Relaxed structures from a DFT study of atomic S adsorbed on bare Cu(111)

They can include metastable forms and reference structures, such as a clean host or a free molecule. Learned potentials proposed many of the starting structures, and made any amorphous part.

A slab (Cu64S), relaxed in rev-vdW-DF2 with the first 32 atoms held:
65
Lattice="10.204 0 0 -5.102 8.8369 0 0 0 23.3059" pbc="T T F"
Cu 0 1.473 5.066
Cu 2.551 1.473 5.066
Cu 5.102 1.473 5.066
Cu 7.653 1.473 5.066
Cu -1.276 3.682 5.066
Cu 1.276 3.682 5.066
Cu 3.826 3.682 5.066
Cu 6.378 3.682 5.066
Cu -2.551 5.891 5.066
Cu 0 5.891 5.066
Cu 2.551 5.891 5.066
Cu 5.102 5.891 5.066
Cu -3.826 8.1 5.066
Cu -1.276 8.1 5.066
Cu 1.276 8.1 5.066
Cu 3.826 8.1 5.066
Cu 1.276 0.737 7.15
Cu 3.826 0.737 7.15
Cu 6.378 0.737 7.15
Cu 8.928 0.737 7.15
Cu 0 2.946 7.15
Cu 2.551 2.946 7.15
Cu 5.102 2.946 7.15
Cu 7.653 2.946 7.15
Cu -1.276 5.155 7.15
Cu 1.276 5.155 7.15
Cu 3.826 5.155 7.15
Cu 6.378 5.155 7.15
Cu -2.551 7.364 7.15
Cu 0 7.364 7.15
Cu 2.552 7.364 7.15
Cu 5.102 7.364 7.15
Cu 2.541 0.006 9.232
Cu 5.074 0.006 9.232
Cu 7.609 0.014 9.232
Cu 10.174 0.021 9.198
Cu 1.242 2.225 9.199
Cu 3.802 2.219 9.215
Cu 6.348 2.221 9.219
Cu 8.902 2.224 9.197
Cu -0.034 4.45 9.232
Cu 2.518 4.438 9.214
Cu 5.074 4.435 9.214
Cu 7.628 4.438 9.219
Cu -1.295 6.649 9.233
Cu 1.24 6.648 9.224
Cu 3.793 6.646 9.214
Cu 6.356 6.644 9.215
Cu -0.038 1.495 11.271
Cu 2.496 1.515 11.264
Cu 5.068 1.523 11.268
Cu 7.632 1.517 11.263
Cu -1.324 3.678 11.262
Cu 1.247 3.68 11.261
Cu 3.791 3.703 11.28
Cu 6.339 3.705 11.282
Cu -0.039 5.826 11.33
Cu -2.611 5.896 11.268
Cu 2.538 5.899 11.263
Cu 5.066 5.912 11.28
Cu -3.89 8.127 11.264
Cu 3.814 8.127 11.261
Cu -1.387 8.165 11.349
Cu 1.312 8.168 11.33
S -0.027 7.38 12.918

A slab (Cu64S), relaxed in vdW-DF2 with the first 32 atoms held:
65
Lattice="10.6168 0 0 -5.3084 9.1944 0 0 0 24.2489" pbc="T T F"
Cu 0 1.533 5.271
Cu 2.655 1.533 5.271
Cu 5.308 1.533 5.271
Cu 7.963 1.533 5.271
Cu -1.327 3.831 5.271
Cu 1.327 3.831 5.271
Cu 3.981 3.831 5.271
Cu 6.636 3.831 5.271
Cu -2.655 6.13 5.271
Cu 0 6.13 5.271
Cu 2.655 6.13 5.271
Cu 5.308 6.13 5.271
Cu -3.981 8.428 5.271
Cu -1.327 8.428 5.271
Cu 1.327 8.428 5.271
Cu 3.981 8.428 5.271
Cu 1.327 0.766 7.439
Cu 3.981 0.766 7.439
Cu 6.636 0.766 7.439
Cu 9.289 0.766 7.439
Cu 0 3.065 7.439
Cu 2.655 3.065 7.439
Cu 5.308 3.065 7.439
Cu 7.963 3.065 7.439
Cu -1.327 5.363 7.439
Cu 1.327 5.363 7.439
Cu 3.981 5.363 7.439
Cu 6.636 5.363 7.439
Cu -2.655 7.662 7.439
Cu 0 7.662 7.439
Cu 2.655 7.662 7.439
Cu 5.308 7.662 7.439
Cu 7.912 0.006 9.615
Cu 10.59 0.021 9.56
Cu 1.295 2.312 9.56
Cu 3.96 2.305 9.579
Cu 6.612 2.307 9.585
Cu 9.269 2.311 9.559
Cu -0.031 4.638 9.615
Cu 2.624 4.612 9.578
Cu 5.285 4.611 9.581
Cu 7.944 4.613 9.585
Cu -1.337 6.917 9.618
Cu 1.291 6.917 9.607
Cu 3.953 6.915 9.578
Cu 6.619 6.911 9.579
Cu -2.648 9.191 9.617
Cu -0.023 9.192 9.618
Cu -0.032 1.551 11.733
Cu 2.598 1.581 11.72
Cu 5.28 1.607 11.709
Cu 7.954 1.581 11.717
Cu -1.374 3.815 11.717
Cu 1.31 3.818 11.716
Cu 3.952 3.848 11.744
Cu 6.602 3.85 11.743
Cu -2.733 6.117 11.709
Cu 2.674 6.119 11.699
Cu 5.279 6.146 11.744
Cu -4.051 8.453 11.72
Cu 3.984 8.45 11.716
Cu -0.037 6.015 11.831
Cu 1.408 8.518 11.831
Cu -1.477 8.515 11.863
S -0.019 7.674 13.392

A slab (Cu64S), relaxed in RPBE with the first 32 atoms held:
65
Lattice="10.3882 0 0 -5.1941 8.9965 0 0 0 23.7268" pbc="T T F"
Cu 0 1.5 5.158
Cu 2.598 1.5 5.158
Cu 5.194 1.5 5.158
Cu 7.792 1.5 5.158
Cu -1.299 3.749 5.158
Cu 1.299 3.749 5.158
Cu 3.895 3.749 5.158
Cu 6.493 3.749 5.158
Cu -2.598 5.998 5.158
Cu 0 5.998 5.158
Cu 2.598 5.998 5.158
Cu 5.194 5.998 5.158
Cu -3.895 8.247 5.158
Cu -1.299 8.247 5.158
Cu 1.299 8.247 5.158
Cu 3.895 8.247 5.158
Cu 1.299 0.75 7.279
Cu 3.895 0.75 7.279
Cu 6.493 0.75 7.279
Cu 9.089 0.75 7.279
Cu 0 2.999 7.279
Cu 2.598 2.999 7.279
Cu 5.194 2.999 7.279
Cu 7.792 2.999 7.279
Cu -1.299 5.248 7.279
Cu 1.299 5.248 7.279
Cu 3.895 5.248 7.279
Cu 6.493 5.248 7.279
Cu -2.598 7.497 7.279
Cu 0 7.497 7.279
Cu 2.598 7.497 7.279
Cu 5.194 7.497 7.279
Cu 2.589 0.005 9.402
Cu 5.164 0.006 9.399
Cu 7.74 0.012 9.402
Cu 10.356 0.023 9.361
Cu 1.263 2.266 9.361
Cu 3.869 2.26 9.378
Cu 6.461 2.262 9.382
Cu 9.062 2.265 9.36
Cu -0.036 4.537 9.402
Cu 2.562 4.519 9.377
Cu 5.164 4.516 9.377
Cu 7.765 4.519 9.382
Cu -1.319 6.77 9.399
Cu 1.26 6.769 9.39
Cu 3.86 6.767 9.377
Cu 6.47 6.765 9.378
Cu -0.041 1.523 11.465
Cu 2.539 1.543 11.458
Cu 7.768 1.545 11.457
Cu 5.157 1.557 11.463
Cu -1.349 3.746 11.456
Cu 1.267 3.748 11.454
Cu 3.857 3.771 11.475
Cu 6.451 3.773 11.477
Cu -0.043 5.938 11.548
Cu -2.665 6.001 11.463
Cu 2.587 6.004 11.457
Cu 5.156 6.02 11.475
Cu -3.962 8.276 11.458
Cu 1.329 8.313 11.548
Cu 3.88 8.275 11.454
Cu -1.41 8.311 11.567
S -0.031 7.515 13.141
